Relaxed crystal structures

ThSe2 (P-62m), relaxed in r2SCAN+rVV10:
{"group": "P-62m", "cell": {"a": 7.756, "c": 4.367}, "sites": [["Th", "1b", 0, 0, 0.5], ["Th", "2c", "1/3", "2/3", 0], ["Se", "3f", 0.2595, 0, 0], ["Se", "3g", 0.5951, 0, 0.5]]}

ThSe2 (Fm-3m), relaxed in r2SCAN+rVV10:
{"group": "Fm-3m", "cell": {"a": 6.96}, "sites": [["Th", "4a", 0, 0, 0], ["Se", "8c", 0.25, 0.25, 0.25]]}

MgThSe3 (Pnma), relaxed in r2SCAN+rVV10:
{"group": "Pnma", "cell": {"a": 7.506, "b": 9.729, "c": 6.65}, "sites": [["Th", "4c", 0.1151, 0.25, 0.9523], ["Mg", "4b", 0, 0, 0.5], ["Se", "4c", 0.4575, 0.25, 0.147], ["Se", "8d", 0.3229, 0.0639, 0.6663]]}

Th2Se3S (Pmc21), relaxed in r2SCAN+rVV10:
{"group": "Pmc2_1", "cell": {"a": 4.376, "b": 8.907, "c": 7.554}, "sites": [["Th", "2a", 0, 0.8806, 0.2722], ["Th", "2b", 0.5, 0.6357, 0.752], ["S", "2a", 0, 0.181, 0.1494], ["Se", "2b", 0.5, 0.3201, 0.8655], ["Se", "2a", 0, 0.5901, 0.0366], ["Se", "2b", 0.5, 0.9204, 0.9768]]}

Th2Se3S (Pmn21), relaxed in r2SCAN+rVV10:
{"group": "Pmn2_1", "cell": {"a": 4.378, "b": 7.555, "c": 8.902}, "sites": [["Th", "2a", 0, 0.0056, 0.122], ["Th", "2a", 0, 0.5145, 0.3756], ["S", "2a", 0, 0.8941, 0.4313], ["Se", "2a", 0, 0.3887, 0.0688], ["Se", "2a", 0, 0.7805, 0.835], ["Se", "2a", 0, 0.2816, 0.6654]]}

Th2Se3S (P21/m), relaxed in r2SCAN+rVV10:
{"group": "P2_1/m", "cell": {"a": 7.558, "b": 4.374, "c": 8.897, "beta": 90.48}, "sites": [["Th", "2e", 0.2563, 0.25, 0.131], ["Th", "2e", 0.7651, 0.25, 0.3841], ["S", "2e", 0.1396, 0.25, 0.4345], ["Se", "2e", 0.6437, 0.25, 0.0715], ["Se", "2e", 0.0284, 0.25, 0.8321], ["Se", "2e", 0.5331, 0.25, 0.6633]]}

Th2Se3S (P-62m), relaxed in r2SCAN+rVV10:
{"group": "P-62m", "cell": {"a": 7.625, "c": 8.718}, "sites": [["Th", "2e", 0, 0, 0.2378], ["Th", "2c", "1/3", "2/3", 0], ["Th", "2d", "1/3", "2/3", 0.5], ["S", "3f", 0.2604, 0, 0], ["Se", "3g", 0.2551, 0, 0.5], ["Se", "6i", 0.5935, 0, 0.2463]]}

Th2Se3S (P21), relaxed in r2SCAN+rVV10:
{"group": "P2_1", "cell": {"a": 6.777, "b": 7.251, "c": 7.035, "beta": 99.3}, "sites": [["Th", "2a", 0.2714, 0.04, 0.9522], ["Th", "2a", 0.7089, 0.9284, 0.5551], ["S", "2a", 0.0874, 0.353, 0.0657], ["Se", "2a", 0.9106, 0.6032, 0.4511], ["Se", "2a", 0.4266, 0.7481, 0.2377], ["Se", "2a", 0.5774, 0.2148, 0.2543]]}
